Relaxed structures from a DFT study of Fe on Cu's site in Cu (Fm-3m)

They can include metastable forms and reference structures, such as a clean host or a free molecule. Learned potentials proposed many of the starting structures, and made any amorphous part.

A periodic cell (Cu107Fe, net moment 2.7 μB), relaxed in PBEsol:
108
Lattice="0 0 10.6901 10.6901 0 0 0 10.6901 0" pbc="T T T"
Cu 0.003 0 0
Cu 3.561 0 0
Fe 7.127 0 0
Cu 1.782 1.782 0
Cu 5.345 1.781 0
Cu 8.908 1.781 0
Cu 0.001 3.565 0
Cu 3.562 3.565 0
Cu 7.127 3.566 0
Cu 1.782 5.345 0
Cu 5.345 5.345 0
Cu 8.909 5.345 0
Cu 0.001 7.125 0
Cu 3.562 7.125 0
Cu 7.127 7.124 0
Cu 1.782 8.908 0
Cu 5.345 8.909 0
Cu 8.908 8.909 0
Cu 1.782 0 1.782
Cu 5.345 0 1.781
Cu 8.908 0 1.781
Cu 0.001 1.782 1.782
Cu 3.563 1.782 1.782
Cu 7.127 1.781 1.781
Cu 1.782 3.563 1.782
Cu 5.345 3.564 1.782
Cu 8.909 3.564 1.782
Cu 0 5.345 1.782
Cu 3.563 5.345 1.782
Cu 7.127 5.345 1.782
Cu 1.782 7.127 1.782
Cu 5.345 7.126 1.782
Cu 8.909 7.126 1.782
Cu 0.001 8.908 1.782
Cu 3.563 8.908 1.782
Cu 7.127 8.909 1.781
Cu 0.001 0 3.565
Cu 3.562 0 3.565
Cu 7.127 0 3.566
Cu 1.782 1.782 3.563
Cu 5.345 1.782 3.564
Cu 8.909 1.782 3.564
Cu 0 3.563 3.563
Cu 3.563 3.563 3.563
Cu 7.127 3.565 3.565
Cu 1.782 5.345 3.564
Cu 5.345 5.345 3.563
Cu 8.909 5.345 3.563
Cu 0 7.127 3.563
Cu 3.563 7.127 3.563
Cu 7.127 7.125 3.565
Cu 1.782 8.908 3.563
Cu 5.345 8.908 3.564
Cu 8.909 8.908 3.564
Cu 1.782 0 5.345
Cu 5.345 0 5.345
Cu 8.909 0 5.345
Cu 0 1.782 5.345
Cu 3.563 1.782 5.345
Cu 7.127 1.782 5.345
Cu 1.782 3.564 5.345
Cu 5.345 3.563 5.345
Cu 8.909 3.563 5.345
Cu 0 5.345 5.345
Cu 3.563 5.345 5.345
Cu 7.127 5.345 5.345
Cu 1.782 7.127 5.345
Cu 5.345 7.127 5.345
Cu 8.909 7.127 5.345
Cu 0 8.908 5.345
Cu 3.563 8.908 5.345
Cu 7.127 8.908 5.345
Cu 0.001 0 7.125
Cu 3.562 0 7.125
Cu 7.127 0 7.124
Cu 1.782 1.782 7.127
Cu 5.345 1.782 7.126
Cu 8.909 1.782 7.126
Cu 0 3.563 7.127
Cu 3.563 3.563 7.127
Cu 7.127 3.565 7.125
Cu 1.782 5.345 7.127
Cu 5.345 5.345 7.127
Cu 8.909 5.345 7.127
Cu 0 7.127 7.127
Cu 3.563 7.127 7.127
Cu 7.127 7.125 7.125
Cu 1.782 8.908 7.127
Cu 5.345 8.908 7.126
Cu 8.909 8.908 7.126
Cu 1.782 0 8.908
Cu 5.345 0 8.909
Cu 8.908 0 8.909
Cu 0.001 1.782 8.908
Cu 3.563 1.782 8.908
Cu 7.127 1.781 8.909
Cu 1.782 3.563 8.908
Cu 5.345 3.564 8.908
Cu 8.909 3.564 8.908
Cu 0 5.345 8.908
Cu 3.563 5.345 8.908
Cu 7.127 5.345 8.908
Cu 1.782 7.127 8.908
Cu 5.345 7.126 8.908
Cu 8.909 7.126 8.908
Cu 0.001 8.908 8.908
Cu 3.563 8.908 8.908
Cu 7.127 8.909 8.909

A periodic cell (Cu107Fe, net moment 3 μB), relaxed in r2SCAN:
108
Lattice="0 0 10.7273 10.7273 0 0 0 10.7273 0" pbc="T T T"
Cu 0.002 0 0
Cu 3.573 0 0
Fe 7.152 0 0
Cu 1.788 1.789 0
Cu 5.358 1.793 0
Cu 8.945 1.793 0
Cu 0.003 3.579 0
Cu 3.573 3.579 0
Cu 7.152 3.578 0
Cu 1.788 5.364 0
Cu 5.363 5.364 0
Cu 8.94 5.364 0
Cu 0.003 7.148 0
Cu 3.573 7.148 0
Cu 7.152 7.149 0
Cu 1.788 8.939 0
Cu 5.358 8.934 0
Cu 8.945 8.934 0
Cu 1.788 0 1.789
Cu 5.358 0 1.793
Cu 8.945 0 1.793
Cu 0.002 1.789 1.789
Cu 3.574 1.789 1.789
Cu 7.152 1.793 1.793
Cu 1.788 3.577 1.789
Cu 5.362 3.578 1.789
Cu 8.941 3.578 1.789
Cu 0.001 5.364 1.789
Cu 3.575 5.364 1.789
Cu 7.152 5.364 1.789
Cu 5.362 7.149 1.789
Cu 8.941 7.149 1.789
Cu 1.788 7.151 1.789
Cu 0.002 8.938 1.789
Cu 3.574 8.938 1.789
Cu 7.152 8.934 1.793
Cu 0.003 0 3.579
Cu 3.573 0 3.579
Cu 7.152 0 3.578
Cu 1.788 1.789 3.577
Cu 5.362 1.789 3.578
Cu 8.941 1.789 3.578
Cu 0 3.576 3.576
Cu 3.575 3.576 3.576
Cu 7.152 3.579 3.579
Cu 1.788 5.364 3.576
Cu 5.363 5.364 3.577
Cu 8.94 5.364 3.577
Cu 7.152 7.148 3.579
Cu 0 7.151 3.576
Cu 3.575 7.151 3.576
Cu 1.788 8.939 3.577
Cu 5.362 8.938 3.578
Cu 8.941 8.938 3.578
Cu 1.788 0 5.364
Cu 5.363 0 5.364
Cu 8.94 0 5.364
Cu 0.001 1.789 5.364
Cu 3.575 1.789 5.364
Cu 7.152 1.789 5.364
Cu 1.788 3.576 5.364
Cu 5.363 3.577 5.364
Cu 8.94 3.577 5.364
Cu 0.001 5.364 5.364
Cu 3.575 5.364 5.364
Cu 7.152 5.364 5.364
Cu 1.788 7.151 5.364
Cu 5.363 7.151 5.364
Cu 8.94 7.151 5.364
Cu 0.001 8.939 5.364
Cu 3.575 8.939 5.364
Cu 7.152 8.939 5.364
Cu 0.003 0 7.148
Cu 3.573 0 7.148
Cu 7.152 0 7.149
Cu 5.362 1.789 7.149
Cu 8.941 1.789 7.149
Cu 7.152 3.579 7.148
Cu 7.152 7.148 7.148
Cu 5.362 8.938 7.149
Cu 8.941 8.938 7.149
Cu 1.788 1.789 7.151
Cu 0 3.576 7.151
Cu 3.575 3.576 7.151
Cu 1.788 5.364 7.151
Cu 5.363 5.364 7.151
Cu 8.94 5.364 7.151
Cu 0 7.151 7.151
Cu 3.575 7.151 7.151
Cu 1.788 8.939 7.151
Cu 1.788 0 8.939
Cu 5.358 0 8.934
Cu 8.945 0 8.934
Cu 0.002 1.789 8.938
Cu 3.574 1.789 8.938
Cu 7.152 1.793 8.934
Cu 1.788 3.577 8.939
Cu 5.362 3.578 8.938
Cu 8.941 3.578 8.938
Cu 0.001 5.364 8.939
Cu 3.575 5.364 8.939
Cu 7.152 5.364 8.939
Cu 5.362 7.149 8.938
Cu 8.941 7.149 8.938
Cu 1.788 7.151 8.939
Cu 0.002 8.938 8.938
Cu 3.574 8.938 8.938
Cu 7.152 8.934 8.934

A periodic cell (Cu107Fe, net moment 2.8 μB), relaxed in RPBE:
108
Lattice="0 0 11.0189 11.0189 0 0 0 11.0189 0" pbc="T T T"
Cu 0.003 0 0
Cu 3.67 0 0
Fe 7.346 0 0
Cu 1.836 1.837 0
Cu 5.51 1.836 0
Cu 9.182 1.836 0
Cu 0.001 3.674 0
Cu 3.672 3.674 0
Cu 7.346 3.676 0
Cu 1.836 5.509 0
Cu 5.509 5.509 0
Cu 9.183 5.509 0
Cu 0.001 7.345 0
Cu 3.672 7.345 0
Cu 7.346 7.343 0
Cu 1.836 9.182 0
Cu 5.51 9.183 0
Cu 9.182 9.183 0
Cu 1.836 0 1.837
Cu 5.51 0 1.836
Cu 9.182 0 1.836
Cu 0.001 1.837 1.837
Cu 3.672 1.837 1.837
Cu 7.346 1.836 1.836
Cu 1.836 3.673 1.837
Cu 5.509 3.674 1.837
Cu 9.183 3.674 1.837
Cu 0 5.509 1.837
Cu 3.673 5.509 1.837
Cu 7.346 5.509 1.837
Cu 1.836 7.346 1.837
Cu 5.509 7.345 1.837
Cu 9.183 7.345 1.837
Cu 0.001 9.182 1.837
Cu 3.672 9.182 1.837
Cu 7.346 9.183 1.836
Cu 0.001 0 3.674
Cu 3.672 0 3.674
Cu 7.346 0 3.676
Cu 1.836 1.837 3.673
Cu 5.509 1.837 3.674
Cu 9.183 1.837 3.674
Cu 0 3.673 3.673
Cu 3.673 3.673 3.673
Cu 7.346 3.674 3.674
Cu 1.836 5.509 3.673
Cu 5.509 5.509 3.673
Cu 9.183 5.509 3.673
Cu 0 7.346 3.673
Cu 3.673 7.346 3.673
Cu 7.346 7.345 3.674
Cu 1.836 9.182 3.673
Cu 5.509 9.182 3.674
Cu 9.183 9.182 3.674
Cu 1.836 0 5.509
Cu 5.509 0 5.509
Cu 9.183 0 5.509
Cu 0 1.837 5.509
Cu 3.673 1.837 5.509
Cu 7.346 1.837 5.509
Cu 1.836 3.673 5.509
Cu 5.509 3.673 5.509
Cu 9.183 3.673 5.509
Cu 0 5.509 5.509
Cu 3.673 5.509 5.509
Cu 7.346 5.509 5.509
Cu 1.836 7.346 5.509
Cu 5.509 7.346 5.509
Cu 9.183 7.346 5.509
Cu 0 9.182 5.509
Cu 3.673 9.182 5.509
Cu 7.346 9.182 5.509
Cu 0.001 0 7.345
Cu 3.672 0 7.345
Cu 7.346 0 7.343
Cu 1.836 1.837 7.346
Cu 5.509 1.837 7.345
Cu 9.183 1.837 7.345
Cu 0 3.673 7.346
Cu 3.673 3.673 7.346
Cu 7.346 3.674 7.345
Cu 1.836 5.509 7.346
Cu 5.509 5.509 7.346
Cu 9.183 5.509 7.346
Cu 0 7.346 7.346
Cu 3.673 7.346 7.346
Cu 7.346 7.345 7.345
Cu 1.836 9.182 7.346
Cu 5.509 9.182 7.345
Cu 9.183 9.182 7.345
Cu 1.836 0 9.182
Cu 5.51 0 9.183
Cu 9.182 0 9.183
Cu 0.001 1.837 9.182
Cu 3.672 1.837 9.182
Cu 7.346 1.836 9.183
Cu 1.836 3.673 9.182
Cu 5.509 3.674 9.182
Cu 9.183 3.674 9.182
Cu 0 5.509 9.182
Cu 3.673 5.509 9.182
Cu 7.346 5.509 9.182
Cu 1.836 7.346 9.182
Cu 5.509 7.345 9.182
Cu 9.183 7.345 9.182
Cu 0.001 9.182 9.182
Cu 3.672 9.182 9.182
Cu 7.346 9.183 9.183
